Relaxed structures from a DFT study of MoO2Br2 adsorbed on Mo(110) precovered with 10.7 O per nm²

They can include metastable forms and reference structures, such as a clean host or a free molecule. Learned potentials proposed many of the starting structures, and made any amorphous part.

A slab (Br2Mo65O14), relaxed in rev-vdW-DF2 with the first 32 atoms held:
81
Lattice="10.9074 0 0 -3.6358 10.2836 0 0 0 25" pbc="T T F"
Mo 0 0 6
Mo 2.727 0 6
Mo 5.454 0 6
Mo 8.181 0 6
Mo -0.909 2.571 6
Mo 1.818 2.571 6
Mo 4.545 2.571 6
Mo 7.272 2.571 6
Mo -1.818 5.142 6
Mo 0.909 5.142 6
Mo 3.636 5.142 6
Mo 6.363 5.142 6
Mo -2.727 7.713 6
Mo 0 7.713 6
Mo 2.727 7.713 6
Mo 5.454 7.713 6
Mo 0.909 1.285 8.226
Mo 3.636 1.285 8.226
Mo 6.363 1.285 8.226
Mo 9.089 1.285 8.226
Mo 0 3.856 8.226
Mo 2.727 3.856 8.226
Mo 5.454 3.856 8.226
Mo 8.181 3.856 8.226
Mo -0.909 6.427 8.226
Mo 1.818 6.427 8.226
Mo 4.545 6.427 8.226
Mo 7.272 6.427 8.226
Mo -1.818 8.998 8.226
Mo 0.909 8.998 8.226
Mo 3.636 8.998 8.226
Mo 6.363 8.998 8.226
Mo 8.225 0.034 10.412
Mo -0.905 2.586 10.438
Mo 3.552 5.125 10.411
Mo 9.008 5.141 10.435
Mo 5.41 7.731 10.436
Mo 1.825 2.577 10.474
Mo 4.547 2.562 10.479
Mo 7.241 2.59 10.487
Mo 6.28 5.128 10.458
Mo 0.834 5.159 10.452
Mo -0.055 7.723 10.474
Mo 2.669 7.727 10.461
Mo 8.106 7.732 10.474
Mo -3.594 10.277 10.514
Mo -0.873 10.261 10.522
Mo 1.861 10.266 10.517
Mo -1.308 6.404 12.595
Mo 4.165 6.379 12.598
Mo 6.871 6.386 12.645
Mo 0.976 1.396 12.704
Mo 3.714 1.39 12.723
Mo 9.157 1.455 12.666
Mo -0.167 3.916 12.685
Mo 2.573 3.902 12.681
Mo 8.015 3.926 12.722
Mo 1.544 6.381 12.697
Mo 4.138 9.175 12.656
Mo 6.432 1.371 12.753
Mo 5.278 3.908 12.797
Mo 1.41 9.042 12.9
Mo -1.335 9.033 12.976
Mo 6.834 9.03 12.966
O 0.03 7.613 13.634
O 8.2 7.633 13.712
O 5.32 7.689 13.75
O -0.357 2.294 13.899
O 2.375 2.308 13.901
O 7.827 2.293 13.919
O -1.502 4.834 13.878
O 1.204 4.788 13.889
O 6.697 4.825 13.936
O 5.486 10.147 13.876
O 5.101 2.284 13.966
O -2.694 10.11 13.966
O 0.036 10.084 13.973
O 2.806 9.886 14.097
Mo 3.201 7.798 14.553
Br 3.936 5.28 15.066
Br 1.625 7.794 16.398

A slab (Br2Mo65O14, net moment 0.3 μB), relaxed in rev-vdW-DF2 with the first 32 atoms held:
81
Lattice="10.9074 0 0 -3.6358 10.2836 0 0 0 25" pbc="T T F"
Mo 0 0 6
Mo 2.727 0 6
Mo 5.454 0 6
Mo 8.181 0 6
Mo -0.909 2.571 6
Mo 1.818 2.571 6
Mo 4.545 2.571 6
Mo 7.272 2.571 6
Mo -1.818 5.142 6
Mo 0.909 5.142 6
Mo 3.636 5.142 6
Mo 6.363 5.142 6
Mo -2.727 7.713 6
Mo 0 7.713 6
Mo 2.727 7.713 6
Mo 5.454 7.713 6
Mo 0.909 1.285 8.226
Mo 3.636 1.285 8.226
Mo 6.363 1.285 8.226
Mo 9.089 1.285 8.226
Mo 0 3.856 8.226
Mo 2.727 3.856 8.226
Mo 5.454 3.856 8.226
Mo 8.181 3.856 8.226
Mo -0.909 6.427 8.226
Mo 1.818 6.427 8.226
Mo 4.545 6.427 8.226
Mo 7.272 6.427 8.226
Mo -1.818 8.998 8.226
Mo 0.909 8.998 8.226
Mo 3.636 8.998 8.226
Mo 6.363 8.998 8.226
Mo 7.298 2.562 10.443
Mo 4.58 10.256 10.445
Mo 1.861 2.544 10.489
Mo 4.587 2.534 10.481
Mo -0.889 2.553 10.472
Mo -1.799 5.131 10.482
Mo 0.934 5.121 10.476
Mo 3.656 5.122 10.469
Mo 6.377 5.126 10.471
Mo -2.716 7.697 10.478
Mo 0.016 7.702 10.483
Mo 2.749 7.697 10.464
Mo 5.473 7.696 10.464
Mo -3.613 10.262 10.458
Mo -0.899 10.273 10.463
Mo 1.838 10.27 10.457
Mo 9.247 1.28 12.65
Mo 1.028 1.214 12.704
Mo 6.544 1.21 12.657
Mo 0.124 3.796 12.726
Mo 2.857 3.771 12.747
Mo 5.588 3.815 12.681
Mo 8.292 3.818 12.714
Mo 1.899 6.318 12.719
Mo 4.631 6.348 12.706
Mo -0.83 6.351 12.741
Mo 7.36 6.375 12.72
Mo -1.75 8.922 12.711
Mo 0.954 8.881 12.664
Mo 3.661 8.898 12.679
Mo 6.397 8.964 12.722
Mo 3.798 1.125 12.808
O 2.32 0.284 13.909
O 10.477 0.321 13.875
O 1.439 2.854 13.89
O 9.605 2.888 13.882
O 0.496 5.418 13.92
O 3.219 5.416 13.898
O 5.933 5.425 13.895
O 8.669 5.44 13.917
O -0.428 7.999 13.898
O 2.253 7.994 13.872
O 4.995 7.992 13.866
O 7.731 8.019 13.886
O 6.774 2.84 14.005
O 4.109 2.89 14.128
Mo 5.315 1.561 14.87
Br 7.535 0.234 15.052
Br 4.258 0.217 16.533

A slab (Br2Mo65O14), relaxed in rev-vdW-DF2 with the first 32 atoms held:
81
Lattice="10.9074 0 0 -3.6358 10.2836 0 0 0 25" pbc="T T F"
Mo 0 0 6
Mo 2.727 0 6
Mo 5.454 0 6
Mo 8.181 0 6
Mo -0.909 2.571 6
Mo 1.818 2.571 6
Mo 4.545 2.571 6
Mo 7.272 2.571 6
Mo -1.818 5.142 6
Mo 0.909 5.142 6
Mo 3.636 5.142 6
Mo 6.363 5.142 6
Mo -2.727 7.713 6
Mo 0 7.713 6
Mo 2.727 7.713 6
Mo 5.454 7.713 6
Mo 0.909 1.285 8.226
Mo 3.636 1.285 8.226
Mo 6.363 1.285 8.226
Mo 9.089 1.285 8.226
Mo 0 3.856 8.226
Mo 2.727 3.856 8.226
Mo 5.454 3.856 8.226
Mo 8.181 3.856 8.226
Mo -0.909 6.427 8.226
Mo 1.818 6.427 8.226
Mo 4.545 6.427 8.226
Mo 7.272 6.427 8.226
Mo -1.818 8.998 8.226
Mo 0.909 8.998 8.226
Mo 3.636 8.998 8.226
Mo 6.363 8.998 8.226
Mo -1.769 5.145 10.445
Mo 0.931 5.122 10.434
Mo 6.416 5.107 10.417
Mo -2.669 7.72 10.447
Mo 0.073 7.734 10.425
Mo -0.897 10.282 10.447
Mo 1.789 2.564 10.465
Mo 4.521 2.555 10.47
Mo 7.259 2.583 10.516
Mo 9.97 2.589 10.508
Mo 3.642 5.114 10.469
Mo 2.815 7.697 10.478
Mo 5.517 7.707 10.468
Mo 1.844 10.252 10.462
Mo 4.542 10.266 10.484
Mo 7.274 10.273 10.48
Mo 4.844 6.241 12.632
Mo 1.936 6.368 12.645
Mo -0.59 6.531 12.608
Mo 7.611 6.501 12.624
Mo 6.356 1.132 12.697
Mo 0.915 1.241 12.679
Mo 3.642 1.155 12.707
Mo 9.079 1.17 12.682
Mo 2.561 3.818 12.746
Mo 1.083 8.935 12.742
Mo 6.517 8.944 12.701
Mo -1.638 9.017 12.695
Mo 5.19 3.606 12.755
Mo -0.346 3.918 12.837
Mo 7.831 3.771 12.941
Mo 3.889 8.883 12.934
O 6.396 5.14 13.556
O -1.757 5.21 13.664
O 1.026 2.913 13.807
O 2.217 0.344 13.922
O 4.964 0.259 13.933
O 7.669 0.317 13.936
O 10.437 0.315 13.866
O 3.811 2.783 13.945
O 9.22 2.765 13.911
O -0.345 8.063 13.908
O 7.892 8.06 13.868
O 6.51 2.681 13.986
O 2.368 7.944 14.069
O 2.229 5.202 14.31
Mo 3.662 6.477 14.703
Br 5.176 8.444 15.342
Br 4.764 4.997 16.268

A slab (Br2Mo65O14), relaxed in rev-vdW-DF2 with the first 32 atoms held:
81
Lattice="10.9074 0 0 -3.6358 10.2836 0 0 0 25" pbc="T T F"
Mo 0 0 6
Mo 2.727 0 6
Mo 5.454 0 6
Mo 8.181 0 6
Mo -0.909 2.571 6
Mo 1.818 2.571 6
Mo 4.545 2.571 6
Mo 7.272 2.571 6
Mo -1.818 5.142 6
Mo 0.909 5.142 6
Mo 3.636 5.142 6
Mo 6.363 5.142 6
Mo -2.727 7.713 6
Mo 0 7.713 6
Mo 2.727 7.713 6
Mo 5.454 7.713 6
Mo 0.909 1.285 8.226
Mo 3.636 1.285 8.226
Mo 6.363 1.285 8.226
Mo 9.089 1.285 8.226
Mo 0 3.856 8.226
Mo 2.727 3.856 8.226
Mo 5.454 3.856 8.226
Mo 8.181 3.856 8.226
Mo -0.909 6.427 8.226
Mo 1.818 6.427 8.226
Mo 4.545 6.427 8.226
Mo 7.272 6.427 8.226
Mo -1.818 8.998 8.226
Mo 0.909 8.998 8.226
Mo 3.636 8.998 8.226
Mo 6.363 8.998 8.226
Mo 4.555 2.584 10.419
Mo 1.849 10.274 10.409
Mo -0.866 2.543 10.477
Mo 1.859 2.543 10.506
Mo 7.301 2.557 10.45
Mo -1.786 5.129 10.483
Mo 0.954 5.108 10.489
Mo 3.647 5.131 10.473
Mo 6.375 5.129 10.469
Mo -2.719 7.694 10.468
Mo 0.014 7.694 10.483
Mo 2.749 7.696 10.461
Mo 5.465 7.703 10.473
Mo -3.601 10.265 10.499
Mo -0.897 10.263 10.482
Mo 4.569 10.264 10.457
Mo 3.87 1.282 12.563
Mo 6.459 1.314 12.634
Mo 5.591 3.878 12.612
Mo 9.187 1.23 12.685
Mo 0.122 3.738 12.719
Mo 8.31 3.822 12.713
Mo -0.803 6.326 12.745
Mo 1.927 6.325 12.7
Mo 4.625 6.386 12.708
Mo 7.364 6.363 12.719
Mo 0.922 8.919 12.671
Mo 6.397 8.908 12.72
Mo 3.639 8.986 12.718
Mo -1.798 8.848 12.767
Mo 0.997 1.116 12.876
Mo 2.831 3.73 12.859
O 7.684 0.366 13.849
O 6.854 2.923 13.832
O 2.256 7.997 13.84
O 10.363 0.264 13.92
O 9.598 2.873 13.889
O 0.512 5.387 13.888
O 3.251 5.418 13.912
O 5.945 5.442 13.881
O 8.693 5.438 13.915
O 7.691 7.948 13.931
O 4.968 8.035 13.888
O 1.37 2.792 13.95
O -0.42 8.067 14.073
O -1.872 10.227 14.417
Mo -0.032 10.11 14.688
Br 3.986 2.431 15.062
Br 1.502 9.665 16.502

A slab (Br2Mo65O14), relaxed in rev-vdW-DF2 with the first 32 atoms held:
81
Lattice="10.9074 0 0 -3.6358 10.2836 0 0 0 25" pbc="T T F"
Mo 0 0 6
Mo 2.727 0 6
Mo 5.454 0 6
Mo 8.181 0 6
Mo -0.909 2.571 6
Mo 1.818 2.571 6
Mo 4.545 2.571 6
Mo 7.272 2.571 6
Mo -1.818 5.142 6
Mo 0.909 5.142 6
Mo 3.636 5.142 6
Mo 6.363 5.142 6
Mo -2.727 7.713 6
Mo 0 7.713 6
Mo 2.727 7.713 6
Mo 5.454 7.713 6
Mo 0.909 1.285 8.226
Mo 3.636 1.285 8.226
Mo 6.363 1.285 8.226
Mo 9.089 1.285 8.226
Mo 0 3.856 8.226
Mo 2.727 3.856 8.226
Mo 5.454 3.856 8.226
Mo 8.181 3.856 8.226
Mo -0.909 6.427 8.226
Mo 1.818 6.427 8.226
Mo 4.545 6.427 8.226
Mo 7.272 6.427 8.226
Mo -1.818 8.998 8.226
Mo 0.909 8.998 8.226
Mo 3.636 8.998 8.226
Mo 6.363 8.998 8.226
Mo 6.374 5.107 10.449
Mo -0.881 10.278 10.441
Mo 7.317 2.543 10.5
Mo -0.889 2.556 10.459
Mo 1.829 2.561 10.476
Mo 4.569 2.552 10.477
Mo -1.809 5.126 10.463
Mo 0.916 5.139 10.468
Mo 3.639 5.117 10.463
Mo -2.704 7.694 10.457
Mo 0.019 7.718 10.463
Mo 2.749 7.699 10.469
Mo 5.479 7.692 10.476
Mo -3.609 10.252 10.466
Mo 1.85 10.267 10.486
Mo 4.602 10.251 10.497
Mo 1.017 1.295 12.631
Mo 7.279 6.301 12.643
Mo -1.718 9.083 12.643
Mo 6.497 1.197 12.745
Mo 9.255 1.17 12.738
Mo 3.773 1.276 12.7
Mo 8.273 3.747 12.72
Mo 0.069 3.848 12.708
Mo 2.819 3.818 12.725
Mo 5.542 3.759 12.712
Mo 4.597 6.324 12.689
Mo 1.864 6.383 12.712
Mo 3.741 8.903 12.727
Mo 1.046 8.981 12.712
Mo -0.915 6.449 12.767
Mo 6.532 8.868 12.847
O 5.067 0.332 13.906
O 7.862 0.26 13.904
O 2.297 0.395 13.852
O 6.875 2.833 13.901
O 9.595 2.808 13.888
O 1.379 2.892 13.864
O 4.133 2.893 13.918
O 5.912 5.413 13.881
O 0.433 5.492 13.885
O 3.18 5.451 13.896
O 5.018 7.926 13.888
O 2.296 8.03 13.905
O 8.546 5.523 14.058
O -0.557 8.136 14.067
Mo -2.249 7.401 14.772
Br 7.103 9.262 15.455
Br -1.624 6.769 17.029

A slab (Br2Mo65O14), relaxed in rev-vdW-DF2 with the first 32 atoms held:
81
Lattice="10.9074 0 0 -3.6358 10.2836 0 0 0 25" pbc="T T F"
Mo 0 0 6
Mo 2.727 0 6
Mo 5.454 0 6
Mo 8.181 0 6
Mo -0.909 2.571 6
Mo 1.818 2.571 6
Mo 4.545 2.571 6
Mo 7.272 2.571 6
Mo -1.818 5.142 6
Mo 0.909 5.142 6
Mo 3.636 5.142 6
Mo 6.363 5.142 6
Mo -2.727 7.713 6
Mo 0 7.713 6
Mo 2.727 7.713 6
Mo 5.454 7.713 6
Mo 0.909 1.285 8.226
Mo 3.636 1.285 8.226
Mo 6.363 1.285 8.226
Mo 9.089 1.285 8.226
Mo 0 3.856 8.226
Mo 2.727 3.856 8.226
Mo 5.454 3.856 8.226
Mo 8.181 3.856 8.226
Mo -0.909 6.427 8.226
Mo 1.818 6.427 8.226
Mo 4.545 6.427 8.226
Mo 7.272 6.427 8.226
Mo -1.818 8.998 8.226
Mo 0.909 8.998 8.226
Mo 3.636 8.998 8.226
Mo 6.363 8.998 8.226
Mo 2.723 0.001 10.432
Mo 1.843 2.523 10.437
Mo 5.459 0.006 10.456
Mo -0.863 2.544 10.481
Mo 4.529 2.574 10.472
Mo 7.267 2.564 10.48
Mo -1.762 5.118 10.497
Mo 0.972 5.111 10.467
Mo 3.669 5.131 10.477
Mo 6.383 5.139 10.47
Mo -2.706 7.694 10.48
Mo 0.02 7.709 10.485
Mo 2.746 7.701 10.49
Mo 5.457 7.715 10.468
Mo 4.557 10.266 10.459
Mo 7.26 10.268 10.46
Mo 6.346 1.268 12.585
Mo 8.32 3.85 12.648
Mo -1.82 8.905 12.645
Mo 0.893 1.001 12.71
Mo 9.061 1.25 12.723
Mo 3.584 1.274 12.652
Mo 0.237 3.743 12.655
Mo 2.877 4.011 12.726
Mo 1.912 6.419 12.678
Mo 7.388 6.393 12.725
Mo 4.703 6.452 12.713
Mo 6.364 8.901 12.716
Mo 0.852 8.988 12.667
Mo 5.669 3.893 12.804
Mo -0.723 6.284 12.755
Mo 3.599 9.018 12.759
O 1.978 2.455 13.662
O 4.985 2.275 13.793
O 9.676 2.923 13.798
O -0.487 7.98 13.848
O 10.387 0.278 13.911
O 7.593 0.426 13.9
O 8.743 5.42 13.885
O 3.235 5.538 13.916
O 5.999 5.469 13.948
O 7.745 8.031 13.895
O 2.157 8.056 13.864
O 4.929 8.078 13.942
Br 7.481 3.001 16.398
O -0.111 2.242 16.495
Br 5.442 9.663 16.956
Mo 9.363 1.74 17.243
O 9.522 2.075 18.889

A slab (Mo64O12), relaxed in rev-vdW-DF2 with the first 32 atoms held:
76
Lattice="10.9074 0 0 -3.6358 10.2836 0 0 0 25" pbc="T T F"
Mo 0 0 6
Mo 2.727 0 6
Mo 5.454 0 6
Mo 8.181 0 6
Mo -0.909 2.571 6
Mo 1.818 2.571 6
Mo 4.545 2.571 6
Mo 7.272 2.571 6
Mo -1.818 5.142 6
Mo 0.909 5.142 6
Mo 3.636 5.142 6
Mo 6.363 5.142 6
Mo -2.727 7.713 6
Mo 0 7.713 6
Mo 2.727 7.713 6
Mo 5.454 7.713 6
Mo 0.909 1.285 8.226
Mo 3.636 1.285 8.226
Mo 6.363 1.285 8.226
Mo 9.089 1.285 8.226
Mo 0 3.856 8.226
Mo 2.727 3.856 8.226
Mo 5.454 3.856 8.226
Mo 8.181 3.856 8.226
Mo -0.909 6.427 8.226
Mo 1.818 6.427 8.226
Mo 4.545 6.427 8.226
Mo 7.272 6.427 8.226
Mo -1.818 8.998 8.226
Mo 0.909 8.998 8.226
Mo 3.636 8.998 8.226
Mo 6.363 8.998 8.226
Mo -2.704 7.694 10.411
Mo -3.597 10.259 10.445
Mo -0.88 2.555 10.464
Mo 1.829 2.559 10.49
Mo 4.56 2.563 10.483
Mo 7.3 2.559 10.489
Mo -1.788 5.137 10.456
Mo 0.936 5.123 10.46
Mo 3.644 5.135 10.489
Mo 6.385 5.138 10.473
Mo 0.017 7.692 10.469
Mo 2.752 7.692 10.476
Mo 5.49 7.701 10.489
Mo -0.894 10.259 10.464
Mo 1.836 10.268 10.483
Mo 4.59 10.26 10.481
Mo 8.218 3.742 12.649
Mo -0.919 6.445 12.583
Mo 6.512 8.874 12.647
Mo 9.27 1.144 12.723
Mo 6.49 1.191 12.727
Mo 1.018 1.274 12.659
Mo 3.746 1.281 12.725
Mo 2.785 3.834 12.739
Mo 5.505 3.754 12.737
Mo -0.01 3.855 12.741
Mo 4.6 6.305 12.731
Mo 7.354 6.27 12.663
Mo 3.749 8.909 12.733
Mo -1.763 8.993 12.669
Mo 1.043 9.024 12.657
Mo 1.822 6.442 12.754
O 5.176 7.99 13.845
O 2.296 0.264 13.86
O 5.046 0.327 13.9
O 7.852 0.254 13.889
O 6.866 2.84 13.884
O 9.528 2.812 13.861
O 1.325 2.879 13.873
O 4.099 2.899 13.942
O 6.007 5.41 13.888
O 3.155 5.489 13.919
O 0.32 5.553 13.862
O 2.274 8.073 13.903
